Relaxed structures from a DFT study of As on O's site in HfZrO4 (P21)

They can include metastable forms and reference structures, such as a clean host or a free molecule. Learned potentials proposed many of the starting structures, and made any amorphous part.

A periodic cell (AsHf16O63Zr16, atomic moments summing to 0.7 μB), relaxed in r2SCAN:
96
Lattice="-0.0046 0 10.5321 10.0993 0 5.2652 -0.0023 10.1551 5.266" pbc="T T T"
O 2.179 0.526 1.856
Zr 1.271 2.383 2.273
Zr 3.887 0.022 2.836
O 3.045 3.127 3.229
O 0.112 1.03 3.724
O 5.281 1.272 3.861
O 0.17 6.399 3.904
As 0.417 3.525 4.321
O 2.829 0.773 4.537
O 2.902 5.832 4.562
Hf 3.87 2.571 5.076
Hf 1.147 0.013 5.388
Hf 6.217 0.028 5.42
Hf 1.239 5.424 5.614
O 2.134 8.203 5.913
O 7.257 3.308 5.971
O 2.269 3.385 5.975
O 9.955 1.236 6.331
O 4.845 1.292 6.446
O 4.853 6.37 6.474
O 4.875 3.836 6.666
O 0.016 4.01 6.912
O 2.166 0.738 7.135
O 7.224 0.774 7.113
O 7.174 5.767 7.233
O 2.205 5.889 7.334
Zr 6.229 2.57 7.695
Zr 1.204 2.601 7.755
Zr 6.222 7.618 7.751
Zr 1.161 7.695 7.816
Zr 3.843 0.037 8.023
Zr 3.897 5.097 8.091
Zr 8.901 5.087 8.077
O 2.927 3.265 8.609
O 2.892 8.362 8.64
O 7.904 8.391 8.591
O 7.913 3.188 8.658
O 0.191 1.272 9.066
O 5.236 1.284 9.124
O 0.204 6.333 9.184
O 5.216 6.374 9.152
O 5.274 3.836 9.327
O 5.239 8.899 9.325
O 0.192 3.793 9.427
O 0.174 8.812 9.351
O 7.781 0.5 9.716
O 2.864 0.759 9.81
O 7.863 5.903 9.815
O 2.866 5.815 9.889
Hf 3.922 2.564 10.339
Hf 8.892 7.658 10.344
Hf 3.852 7.628 10.379
Hf 8.555 2.19 10.451
Hf 1.157 5.09 10.725
Hf 6.216 5.134 10.712
O 2.244 3.3 11.197
O 2.176 8.374 11.233
O 7.22 3.378 11.272
O 7.256 8.418 11.252
O 9.925 1.305 11.708
O 4.839 6.376 11.749
O 4.845 1.289 11.757
O 9.824 6.477 11.821
O 4.87 3.843 11.907
O 4.852 8.909 11.917
O 9.945 8.91 11.889
O 7.324 0.895 12.245
O 2.142 5.811 12.481
O 7.18 5.798 12.462
Zr 6.205 2.609 13.017
Zr 1.157 7.646 12.986
Zr 6.207 7.617 12.995
Zr 8.874 10.069 13.229
Zr 8.921 0.053 13.304
Zr 3.837 5.064 13.318
Zr 8.912 5.119 13.365
O 7.96 8.213 13.843
O 7.941 3.26 13.869
O 2.853 8.372 13.877
O 5.231 6.353 14.395
O 0.157 8.904 14.547
O 5.264 3.833 14.604
O 5.223 8.886 14.565
O 7.879 0.752 15.026
O 7.899 5.811 15.158
Hf 8.916 2.548 15.624
Hf 3.875 7.608 15.604
Hf 8.895 7.609 15.647
Hf 1.191 10.095 15.879
Hf 6.209 5.097 15.976
Hf 6.105 10.103 15.971
O 7.198 8.349 16.51
O 9.872 6.355 17.043
O 9.91 3.785 17.224
O 4.825 8.893 17.198
O 9.884 8.91 17.178

A periodic cell (AsHf16O63Zr16, charge +2, atomic moments summing to 0.8 μB), relaxed in r2SCAN:
96
Lattice="-0.0046 0 10.5321 10.0993 0 5.2652 -0.0023 10.1551 5.266" pbc="T T T"
O 2.187 0.515 1.845
Zr 1.374 2.401 2.188
Zr 3.892 0.011 2.835
O 0.185 1.177 3.805
O 5.278 1.284 3.874
O 0.165 6.279 3.913
As 0.58 3.235 4.462
O 2.866 0.737 4.558
O 2.88 5.784 4.576
Hf 3.94 2.526 5.042
Hf 6.228 0.01 5.433
Hf 1.195 5.423 5.634
O 2.018 3.234 5.69
O 2.114 8.184 5.917
O 7.287 3.359 6.027
O 9.977 1.24 6.353
O 4.889 1.299 6.46
O 4.858 6.367 6.486
O 4.813 3.818 6.619
O 0.064 4.032 6.935
O 7.268 0.801 7.111
O 2.191 0.762 7.151
O 7.17 5.776 7.234
O 2.213 5.88 7.283
Zr 6.251 2.579 7.697
Zr 1.165 2.557 7.835
Zr 6.206 7.636 7.755
Zr 1.157 7.706 7.823
Zr 3.854 0.021 8.036
Zr 3.908 5.117 8.098
Zr 8.834 5.074 8.052
O 2.929 3.264 8.523
O 2.895 8.354 8.642
O 7.898 8.376 8.602
O 8.033 3.179 8.721
O 0.184 1.236 9.098
O 5.257 1.277 9.116
O 0.202 6.357 9.189
O 5.228 6.381 9.166
O 5.306 3.834 9.29
O 0.185 8.893 9.341
O 5.245 8.907 9.321
O 0.167 3.784 9.47
O 7.794 0.502 9.718
O 2.863 0.768 9.807
O 7.873 5.867 9.82
O 2.863 5.819 9.868
Hf 3.953 2.553 10.304
Hf 3.861 7.63 10.383
Hf 8.87 7.633 10.358
Hf 8.504 2.142 10.566
Hf 1.153 5.11 10.727
Hf 6.205 5.15 10.725
Hf 1.197 10.14 10.719
O 2.272 3.309 11.131
O 7.217 3.413 11.303
O 2.18 8.353 11.259
O 7.247 8.404 11.251
O 4.862 1.292 11.749
O 9.941 1.288 11.765
O 4.831 6.383 11.765
O 9.822 6.481 11.832
O 4.863 3.85 11.884
O 4.862 8.912 11.925
O 9.932 8.92 11.906
O 7.362 0.938 12.217
O 2.139 5.783 12.482
O 7.185 5.813 12.468
Zr 6.198 2.623 13.012
Zr 1.149 7.601 13.005
Zr 6.223 7.625 13.014
Zr 8.915 10.127 13.24
Zr 8.911 0.015 13.321
Zr 3.851 5.076 13.308
Zr 8.896 5.122 13.391
O 3.081 3.095 13.731
O 7.972 8.264 13.84
O 7.941 3.263 13.89
O 2.84 8.362 13.892
O 5.215 6.351 14.403
O 5.285 3.831 14.59
O 0.15 8.846 14.56
O 5.211 8.875 14.576
O 7.873 0.755 15.027
O 7.879 5.854 15.151
Hf 3.855 7.588 15.609
Hf 8.9 7.642 15.644
Hf 8.896 2.526 15.65
Hf 1.194 10.061 15.878
Hf 6.195 5.116 15.964
Hf 6.101 10.084 15.964
O 7.21 8.37 16.53
O 9.852 6.352 17.04
O 4.817 8.891 17.194
O 9.901 8.898 17.193
O 9.975 3.785 17.315

A periodic cell (AsHf16O63Zr16, charge +5), relaxed in r2SCAN:
96
Lattice="-0.0046 0 10.5321 10.0993 0 5.2652 -0.0023 10.1551 5.266" pbc="T T T"
O 2.175 0.346 1.785
Zr 1.427 2.047 2.446
O 2.833 3.416 3.28
As 1.389 4.693 3.41
O 0.13 6.252 3.758
O 5.19 1.274 3.868
O 0.044 1.431 3.871
O 2.651 0.998 4.279
O 2.839 5.739 4.575
Hf 3.886 2.568 5.142
Hf 1.176 0.026 5.391
Hf 1.232 5.139 5.913
O 2.08 8.18 5.888
O 2.26 3.34 6.046
O 7.541 3.517 6.179
O 4.851 1.292 6.44
O 9.995 1.328 6.403
O 4.794 6.335 6.469
O 4.974 3.796 6.689
O 7.287 0.844 7.012
O 2.218 0.745 7.061
O 7.122 5.904 7.146
O 2.222 5.895 7.385
Zr 6.172 7.655 7.708
Zr 1.208 2.46 7.791
Zr 6.28 2.539 7.768
Zr 1.129 7.735 7.772
Zr 8.892 0.028 7.978
Zr 8.645 5.062 8.007
Zr 3.945 5.062 8.115
Zr 3.926 10.092 8.074
O 2.856 3.301 8.648
O 7.888 8.336 8.59
O 2.869 8.355 8.665
O 8.016 3.263 8.783
O 0.113 1.178 9.058
O 5.207 1.263 9.091
O 0.192 6.353 9.128
O 5.217 6.363 9.155
O 5.276 3.805 9.34
O 5.224 8.894 9.29
O 0.182 8.975 9.272
O 0.077 3.749 9.537
O 2.798 0.746 9.74
O 7.747 0.658 9.662
O 7.867 5.841 9.788
O 2.867 5.773 9.98
Hf 3.862 2.518 10.327
Hf 3.849 7.606 10.366
Hf 8.872 7.603 10.35
Hf 8.604 2.206 10.553
Hf 1.187 4.986 10.694
Hf 6.215 5.114 10.712
Hf 6.169 10.147 10.677
O 2.187 3.123 11.247
O 2.183 8.382 11.235
O 7.242 8.391 11.217
O 7.226 3.404 11.308
O 4.828 1.248 11.748
O 9.96 1.231 11.721
O 4.84 6.38 11.774
O 9.842 6.388 11.805
O 9.86 8.934 11.847
O 4.859 3.808 11.931
O 4.863 8.902 11.891
O 9.989 3.812 12.048
O 7.378 0.959 12.165
O 7.172 5.816 12.466
O 2.158 5.681 12.643
O 0.284 3.935 12.652
Zr 1.105 7.691 12.938
Zr 6.2 2.544 12.983
Zr 6.264 7.668 12.991
Zr 4.142 5.135 13.319
Zr 3.853 10.139 13.292
Zr 8.852 5.097 13.399
O 7.96 8.351 13.841
O 7.847 3.279 13.934
O 2.828 8.311 13.854
O 5.281 6.385 14.451
O 0.141 8.806 14.5
O 5.189 8.878 14.549
O 5.227 3.818 14.618
O 7.783 0.733 14.926
O 7.868 5.884 15.097
Hf 8.787 2.388 15.561
Hf 3.815 7.6 15.615
Hf 8.921 7.621 15.601
Hf 1.142 10.054 15.818
Hf 6.11 10.101 15.913
Hf 6.214 5.125 15.976
O 7.237 8.434 16.512
O 9.922 6.287 16.947
O 4.8 8.872 17.144
O 9.884 8.883 17.113
Zr 8.856 10.101 18.509

A periodic cell (AsHf16O63Zr16, charge +4, atomic moments summing to 0.8 μB), relaxed in r2SCAN:
96
Lattice="-0.0046 0 10.5321 10.0993 0 5.2652 -0.0023 10.1551 5.266" pbc="T T T"
O 2.123 0.493 1.868
Zr 1.184 2.338 1.94
Zr 3.879 0.006 2.825
O 2.804 3.122 3.366
O 5.269 1.292 3.864
O 0.128 6.268 3.934
O 0.425 1.765 4.171
As 1.229 3.368 4.265
O 2.932 0.684 4.6
O 2.841 5.758 4.587
Hf 4.045 2.478 5.146
Hf 6.217 0.027 5.412
Hf 1.242 0.002 5.504
Hf 1.134 5.466 5.676
O 2.199 3.146 5.849
O 2.096 8.117 5.907
O 7.248 3.33 5.992
O 9.856 1.184 6.338
O 4.897 1.276 6.508
O 4.836 6.35 6.486
O 4.865 3.807 6.66
O 7.213 0.862 7.102
O 2.18 0.715 7.214
O 7.165 5.779 7.213
O 2.128 5.828 7.335
Zr 6.186 7.634 7.748
Zr 1.147 2.572 7.771
Zr 6.297 2.611 7.75
Zr 1.161 7.758 7.844
Zr 8.825 5.093 8.029
Zr 3.875 0.004 8.063
Zr 3.881 5.093 8.098
O 2.923 3.217 8.532
O 2.908 8.344 8.624
O 7.861 8.403 8.646
O 8.12 3.258 8.753
O 0.198 1.259 9.112
O 5.283 1.28 9.135
O 5.202 6.374 9.158
O 0.189 6.453 9.209
O 5.277 3.832 9.306
O 0.175 3.851 9.289
O 5.256 8.902 9.318
O 0.135 9.108 9.274
O 7.902 0.59 9.673
O 2.898 0.698 9.844
O 7.818 5.914 9.815
O 2.857 5.81 9.872
Hf 3.946 2.522 10.296
Hf 8.858 7.637 10.325
Hf 3.855 7.63 10.364
Hf 8.581 2.206 10.598
Hf 1.129 5.134 10.677
Hf 6.176 5.134 10.708
O 2.223 3.279 11.088
O 7.139 3.379 11.246
O 2.157 8.323 11.237
O 7.399 8.589 11.418
O 4.86 1.276 11.76
O 9.942 1.261 11.808
O 4.8 6.374 11.774
O 4.767 3.82 11.928
O 9.98 3.914 11.852
O 9.762 6.489 11.875
O 4.876 8.893 11.898
O 9.977 8.891 11.86
O 7.393 0.975 12.172
O 2.096 5.732 12.479
O 7.14 5.806 12.455
Zr 6.178 2.619 12.981
Zr 1.159 7.586 13
Zr 6.147 7.593 13.014
Zr 8.668 9.88 13.078
Zr 8.916 0.023 13.318
Zr 3.837 5.125 13.315
Zr 8.872 5.161 13.363
O 7.916 3.304 13.844
O 7.915 8.181 13.9
O 2.871 8.315 13.876
O 5.195 6.348 14.414
O 0.148 8.835 14.53
O 5.199 3.824 14.572
O 5.244 8.875 14.571
O 7.845 0.796 14.984
O 7.895 5.822 15.138
Hf 8.859 2.565 15.561
Hf 3.864 7.59 15.625
Hf 8.926 7.678 15.676
Hf 1.195 10.02 15.847
Hf 6.195 5.099 15.959
Hf 6.155 10.114 15.957
O 7.234 8.401 16.549
O 9.851 6.361 17.041
O 9.877 3.797 17.135
O 4.827 8.894 17.174
O 9.912 8.889 17.187

A periodic cell (AsHf16O63Zr16, charge +3), relaxed in r2SCAN:
96
Lattice="-0.0046 0 10.5321 10.0993 0 5.2652 -0.0023 10.1551 5.266" pbc="T T T"
O 0.059 1.298 1.21
Zr 1.169 2.936 2.41
As 1.668 0.408 2.825
O 2.916 3.262 3.383
O 0.364 1.259 3.745
O 0.15 6.338 3.896
O 5.285 1.301 3.953
O 0.164 3.842 4.062
O 2.757 0.538 4.375
O 2.815 5.87 4.539
O 7.961 0.692 4.621
Hf 3.911 2.612 5.135
Hf 6.258 0.024 5.504
Hf 1.166 5.111 5.457
O 7.214 3.232 5.939
O 2.198 3.287 5.957
O 2.216 8.46 5.975
O 4.815 1.279 6.482
O 4.858 6.341 6.45
O 4.845 3.824 6.636
O 2.182 0.716 7.163
O 7.215 0.739 7.21
O 7.199 5.757 7.153
O 2.161 5.85 7.166
Zr 1.175 2.564 7.718
Zr 6.219 2.589 7.733
Zr 6.287 7.544 7.715
Zr 1.191 7.698 7.734
Zr 3.886 0.013 8.092
Zr 3.845 5.115 8.053
Zr 8.884 5.115 8.078
Zr 4.288 10.068 8.082
O 7.948 3.246 8.604
O 2.889 3.26 8.598
O 3.031 8.292 8.558
O 7.948 8.286 8.601
O 0.157 1.246 9.064
O 0.18 6.363 9.104
O 5.227 6.355 9.135
O 5.245 1.279 9.152
O 0.201 3.805 9.297
O 5.243 3.824 9.309
O 5.369 8.894 9.324
O 0.096 8.865 9.43
O 7.966 0.765 9.826
O 2.838 5.846 9.824
O 7.858 5.81 9.821
O 2.816 0.769 9.899
Hf 3.871 2.561 10.349
Hf 3.871 7.616 10.346
Hf 8.876 2.594 10.384
Hf 8.879 7.598 10.379
Hf 1.135 5.133 10.626
Hf 6.259 0.006 10.663
Hf 6.176 5.097 10.697
Hf 1.112 10.035 10.897
O 2.197 3.323 11.207
O 7.239 3.283 11.241
O 2.184 8.281 11.261
O 7.212 8.356 11.253
O 9.873 1.264 11.692
O 4.806 6.355 11.74
O 4.816 1.259 11.767
O 9.899 6.364 11.752
O 4.856 3.813 11.919
O 9.906 3.816 11.917
O 4.842 8.907 11.926
O 9.824 8.87 11.859
O 7.176 5.779 12.446
O 7.122 0.698 12.488
O 2.067 5.649 12.49
Zr 6.229 2.596 12.999
Zr 1.186 7.543 13.049
Zr 6.184 7.609 12.991
Zr 3.86 5.096 13.329
Zr 8.911 5.103 13.308
Zr 8.832 10.07 13.316
O 7.948 3.227 13.879
O 7.892 8.332 13.872
O 2.858 8.364 13.896
O 5.21 6.355 14.399
O 5.235 3.83 14.576
O 0.155 8.846 14.56
O 5.229 8.897 14.598
O 7.89 5.808 15.073
Hf 8.924 2.539 15.606
Hf 3.862 7.615 15.631
Hf 8.895 7.572 15.643
Hf 1.089 10.085 15.784
Hf 6.216 5.074 15.937
O 7.292 8.399 16.505
O 9.895 6.372 17.002
O 9.801 3.882 17.106
O 4.96 8.848 17.167
O 9.936 8.868 17.283
Zr 8.843 10.144 18.582

A periodic cell (AsHf16O63Zr16, charge +3), relaxed in r2SCAN:
96
Lattice="-0.0046 0 10.5321 10.0993 0 5.2652 -0.0023 10.1551 5.266" pbc="T T T"
O 0.07 1.31 1.222
Zr 1.183 3 2.394
As 1.655 0.551 2.753
O 2.916 3.296 3.39
O 0.316 1.261 3.761
O 5.271 1.302 3.943
O 0.147 6.359 3.887
O 0.152 3.869 4.056
O 2.748 0.589 4.36
O 2.815 5.878 4.536
O 7.958 0.704 4.607
Hf 3.905 2.615 5.127
Hf 6.254 0.039 5.491
Hf 1.16 5.125 5.453
O 7.202 3.234 5.928
O 2.19 3.298 5.95
O 2.213 8.456 5.959
O 4.854 6.345 6.443
O 4.814 1.286 6.477
O 4.839 3.831 6.629
O 7.19 5.76 7.145
O 2.18 0.719 7.151
O 7.213 0.753 7.197
O 2.155 5.855 7.165
Zr 1.171 2.576 7.705
Zr 6.213 2.599 7.726
Zr 6.287 7.55 7.704
Zr 1.194 7.713 7.718
Zr 3.842 5.119 8.045
Zr 3.882 0.019 8.081
Zr 8.872 5.134 8.073
Zr 4.245 10.051 8.092
O 2.889 3.256 8.587
O 7.94 3.262 8.598
O 3.021 8.287 8.562
O 7.947 8.3 8.588
O 0.153 1.26 9.061
O 5.238 1.287 9.148
O 0.178 6.38 9.095
O 5.223 6.361 9.13
O 0.198 3.819 9.279
O 5.238 3.831 9.304
O 5.362 8.898 9.316
O 0.141 8.883 9.379
O 7.954 0.768 9.822
O 2.842 5.843 9.828
O 7.849 5.829 9.813
O 2.814 0.766 9.894
Hf 3.866 2.566 10.342
Hf 3.87 7.612 10.346
Hf 8.873 2.602 10.371
Hf 8.874 7.611 10.367
Hf 1.123 5.149 10.602
Hf 6.248 0.016 10.66
Hf 6.173 5.102 10.691
Hf 1.116 10.059 10.865
O 2.187 3.336 11.182
O 7.232 3.292 11.233
O 2.181 8.287 11.247
O 7.215 8.375 11.246
O 9.874 1.278 11.687
O 4.803 6.361 11.742
O 9.894 6.381 11.741
O 4.802 1.256 11.767
O 9.835 8.896 11.84
O 4.846 3.815 11.913
O 9.898 3.829 11.906
O 4.841 8.914 11.915
O 7.175 5.795 12.435
O 7.125 0.713 12.473
O 2.034 5.61 12.5
Zr 6.217 2.595 12.993
Zr 1.178 7.556 13.028
Zr 6.191 7.623 12.983
Zr 8.847 0.005 13.296
Zr 3.862 5.108 13.332
Zr 8.907 5.117 13.296
Zr 8.829 10.094 13.309
O 7.937 3.244 13.875
O 7.908 8.342 13.863
O 2.863 8.357 13.877
O 5.217 6.365 14.394
O 0.156 8.858 14.531
O 5.234 3.836 14.567
O 5.23 8.905 14.588
O 7.896 5.822 15.07
Hf 8.915 2.558 15.592
Hf 3.868 7.62 15.621
Hf 8.904 7.598 15.626
Hf 1.083 10.09 15.766
Hf 6.217 5.08 15.926
O 7.284 8.4 16.493
O 9.893 6.393 16.99
O 9.774 3.905 17.081
O 4.946 8.852 17.163
O 9.927 8.884 17.245

A periodic cell (AsHf16O63Zr16, charge +2, atomic moments summing to 0.8 μB), relaxed in r2SCAN:
96
Lattice="-0.0046 0 10.5321 10.0993 0 5.2652 -0.0023 10.1551 5.266" pbc="T T T"
Zr 1.154 2.877 2.407
As 1.744 0.325 2.555
O 2.895 3.251 3.369
O 0.513 1.184 3.692
O 0.158 6.332 3.882
O 5.365 1.312 3.963
O 0.164 3.81 4.064
O 2.963 0.631 4.603
O 7.96 0.678 4.591
O 2.821 5.857 4.554
Hf 3.889 2.56 5.13
Hf 6.272 0.02 5.509
Hf 1.163 5.105 5.453
O 7.209 3.245 5.943
O 2.185 8.44 5.942
O 2.198 3.29 5.961
O 9.977 1.339 6.427
O 4.849 1.289 6.519
O 4.853 6.353 6.457
O 4.85 3.828 6.654
O 2.169 0.699 7.212
O 7.219 0.724 7.215
O 2.157 5.828 7.171
O 7.193 5.766 7.157
Zr 1.177 2.565 7.708
Zr 6.209 2.583 7.739
Zr 6.262 7.563 7.715
Zr 1.189 7.694 7.718
Zr 3.883 0.01 8.098
Zr 3.844 5.106 8.061
Zr 8.879 5.116 8.07
Zr 4.245 10.104 8.164
O 2.892 3.242 8.602
O 7.955 3.237 8.595
O 3.036 8.216 8.583
O 7.948 8.29 8.582
O 0.135 1.259 9.033
O 5.24 6.343 9.142
O 0.189 6.369 9.115
O 5.242 1.277 9.176
O 0.196 3.811 9.299
O 5.242 3.815 9.321
O 0.145 8.874 9.381
O 5.362 8.875 9.356
O 7.992 0.765 9.815
O 2.862 5.801 9.85
O 7.865 5.794 9.825
O 2.798 0.757 9.917
Hf 3.862 2.552 10.364
Hf 8.858 2.6 10.395
Hf 3.883 7.604 10.363
Hf 8.873 7.592 10.359
Hf 1.134 5.131 10.635
Hf 6.257 0.018 10.679
Hf 6.171 5.103 10.701
Hf 1.212 10.09 10.803
O 2.178 3.305 11.207
O 7.224 3.298 11.232
O 2.196 8.288 11.246
O 7.201 8.326 11.239
O 9.935 1.286 11.627
O 9.901 6.367 11.744
O 4.83 1.27 11.79
O 4.814 6.354 11.759
O 9.782 8.867 11.815
O 4.838 3.82 11.92
O 9.895 3.824 11.922
O 4.853 8.909 11.95
O 7.181 0.751 12.444
O 7.179 5.78 12.45
O 2.071 5.67 12.486
Zr 6.216 2.609 13.001
Zr 1.18 7.574 13.018
Zr 6.203 7.617 13.006
Zr 3.849 5.101 13.343
Zr 8.912 5.118 13.317
Zr 8.881 10.105 13.296
O 7.928 3.261 13.865
O 2.879 8.336 13.88
O 7.919 8.343 13.865
O 5.212 6.358 14.406
O 0.157 8.846 14.529
O 5.216 3.828 14.58
O 5.235 8.899 14.616
O 7.889 5.827 15.084
Hf 8.892 2.555 15.592
Hf 3.859 7.627 15.638
Hf 8.914 7.611 15.635
Hf 1.029 10.126 15.773
Hf 6.204 5.077 15.94
O 7.291 8.413 16.507
O 9.891 6.389 16.998
O 9.815 3.902 17.116
O 4.94 8.878 17.194
O 9.952 8.896 17.222
Zr 8.86 10.138 18.535

A periodic cell (AsHf16O63Zr16, charge +1), relaxed in r2SCAN:
96
Lattice="-0.0046 0 10.5321 10.0993 0 5.2652 -0.0023 10.1551 5.266" pbc="T T T"
Zr 1.09 2.813 2.48
As 2.069 0.456 2.553
O 2.859 3.308 3.383
O 0.13 1.398 3.93
O 0.178 6.4 3.878
O 5.326 1.332 3.967
O 0.142 3.917 4.063
O 2.763 0.623 4.368
O 2.841 5.838 4.549
O 7.945 0.692 4.591
Hf 3.888 2.602 5.1
Hf 1.076 0.013 5.499
Hf 6.264 0.027 5.52
Hf 1.169 5.143 5.454
O 7.186 3.238 5.925
O 2.139 8.354 5.878
O 2.175 3.283 5.951
O 9.947 1.345 6.438
O 4.851 6.325 6.439
O 4.794 1.273 6.467
O 4.831 3.813 6.641
O 2.145 0.733 7.137
O 7.189 5.738 7.147
O 7.218 0.739 7.216
O 2.152 5.818 7.178
Zr 1.156 2.583 7.718
Zr 6.206 2.576 7.742
Zr 6.294 7.521 7.712
Zr 1.244 7.745 7.716
Zr 3.847 0.01 8.062
Zr 8.965 0.056 8.057
Zr 3.84 5.107 8.065
Zr 8.898 5.157 8.077
Zr 4.401 10.056 8.063
O 2.867 3.242 8.608
O 7.923 3.285 8.595
O 3.086 8.143 8.553
O 7.969 8.268 8.569
O 0.148 1.282 9.084
O 5.187 1.269 9.113
O 5.247 6.315 9.126
O 0.205 6.395 9.11
O 0.183 3.834 9.3
O 5.22 3.799 9.325
O 0.154 8.92 9.34
O 5.387 8.832 9.393
O 7.897 0.779 9.836
O 7.869 5.828 9.825
O 2.776 0.74 9.917
O 2.864 5.78 9.86
Hf 3.827 2.547 10.372
Hf 8.9 2.602 10.361
Hf 3.868 7.606 10.359
Hf 8.891 7.622 10.371
Hf 1.133 5.128 10.653
Hf 6.182 5.084 10.692
O 2.152 3.31 11.245
O 7.207 3.281 11.231
O 7.225 8.347 11.246
O 2.181 8.369 11.199
O 4.884 1.275 11.702
O 4.836 6.354 11.734
O 9.899 6.394 11.745
O 9.821 1.303 11.76
O 9.817 8.918 11.842
O 4.82 3.814 11.924
O 9.901 3.847 11.912
O 4.857 8.909 11.95
O 7.191 5.782 12.442
O 7.084 0.648 12.508
O 2.092 5.765 12.457
Zr 6.227 2.604 12.977
Zr 1.169 7.627 12.971
Zr 6.23 7.632 12.998
Zr 8.846 0.016 13.298
Zr 3.837 5.111 13.315
Zr 8.928 5.135 13.307
O 2.871 8.335 13.849
O 7.932 3.256 13.852
O 7.923 8.381 13.863
O 5.215 6.359 14.383
O 0.147 8.903 14.521
O 5.211 3.838 14.566
O 5.217 8.896 14.582
O 7.891 5.832 15.07
Hf 8.895 2.57 15.605
Hf 3.856 7.609 15.61
Hf 8.913 7.629 15.593
Hf 1.012 10.121 15.82
Hf 6.205 5.074 15.924
Hf 6.245 10.15 15.893
O 7.282 8.367 16.486
O 9.881 6.404 16.992
O 9.795 3.904 17.126
O 4.956 8.808 17.134
O 9.911 8.924 17.184
